Relaxed surfaces of AlCuS2 (R3m)

Miller indices refer to the conventional cell with roughly a = 3.7 Å, c = 18.4 Å. A slab's termination, or an adsorbate's site, needn't be the most stable one. Unless it was free, the lattice is the bulk crystal's, which may come from another functional.

A (11-20) slab (7 Al, 7 Cu and 14 S atoms), relaxed in r2SCAN+rVV10:
28
Lattice="6.3503 0 0 -2.2004 6.0891 0 0 0 25.3542" pbc="T T F"
S 2.036 0.772 6.539
S 4.052 3.766 7.142
Cu 2.053 2.694 7.56
Al -1.776 5.882 7.564
Cu 2.703 0.099 8.641
Al 5.225 3.062 8.895
S 0.871 3.918 8.921
S 5.127 0.719 8.951
S 1.999 0.75 10.728
Al 6.311 0.008 10.837
Cu 1.774 2.987 10.754
S 4.018 3.761 10.832
S 5.085 0.732 12.677
Al -1.107 3.088 12.677
S 0.93 3.788 12.677
Cu 0.594 6.011 12.677
Al 6.311 0.008 14.517
S 4.018 3.761 14.522
S 1.999 0.75 14.626
Cu 1.774 2.987 14.6
S 5.127 0.719 16.403
S 0.871 3.918 16.433
Al 5.225 3.062 16.459
Cu 2.703 0.099 16.713
Cu 2.053 2.694 17.794
Al -1.776 5.882 17.791
S 4.052 3.766 18.213
S 2.036 0.772 18.815

A (11-20) slab (10 Al, 10 Cu and 20 S atoms), relaxed in r2SCAN+rVV10 with the first 16 atoms held:
40
Lattice="6.3503 0 0 -2.2004 6.0891 0 0 0 30.9613" pbc="T T F"
S 5.156 0.716 12.677
Al -1.072 3.055 12.677
S 0.936 3.78 12.677
Cu 0.709 5.993 12.677
Al 0.028 0.01 14.546
S 2.036 0.736 14.546
Cu 1.81 2.949 14.546
S 4.055 3.76 14.546
S 5.156 0.716 16.415
Al -1.072 3.055 16.415
S 0.936 3.78 16.415
Cu 0.709 5.993 16.415
Al 0.028 0.01 18.284
S 2.036 0.736 18.284
Cu 1.81 2.949 18.284
S 4.055 3.76 18.284
S 2.074 0.746 6.528
S 4.083 3.742 7.16
Cu 2.083 2.662 7.563
Al -1.733 5.859 7.565
Cu 2.748 0.076 8.63
Al -1.088 3.035 8.906
S 0.907 3.891 8.926
S 5.172 0.692 8.955
S 2.061 0.725 10.717
Cu 1.802 2.96 10.765
S 4.046 3.741 10.848
Al -2.175 6.078 10.832
S 5.147 0.697 20.113
Al -1.075 3.034 20.13
S 0.961 3.77 20.244
Cu 0.701 6.005 20.196
S 2.007 0.847 22.036
S 4.072 3.737 22.006
Al -2.189 6.08 22.055
Cu 1.648 3.12 22.331
Al -0.633 2.815 23.397
Cu 0.983 5.707 23.399
S 5.184 0.697 23.801
S 0.974 3.791 24.433
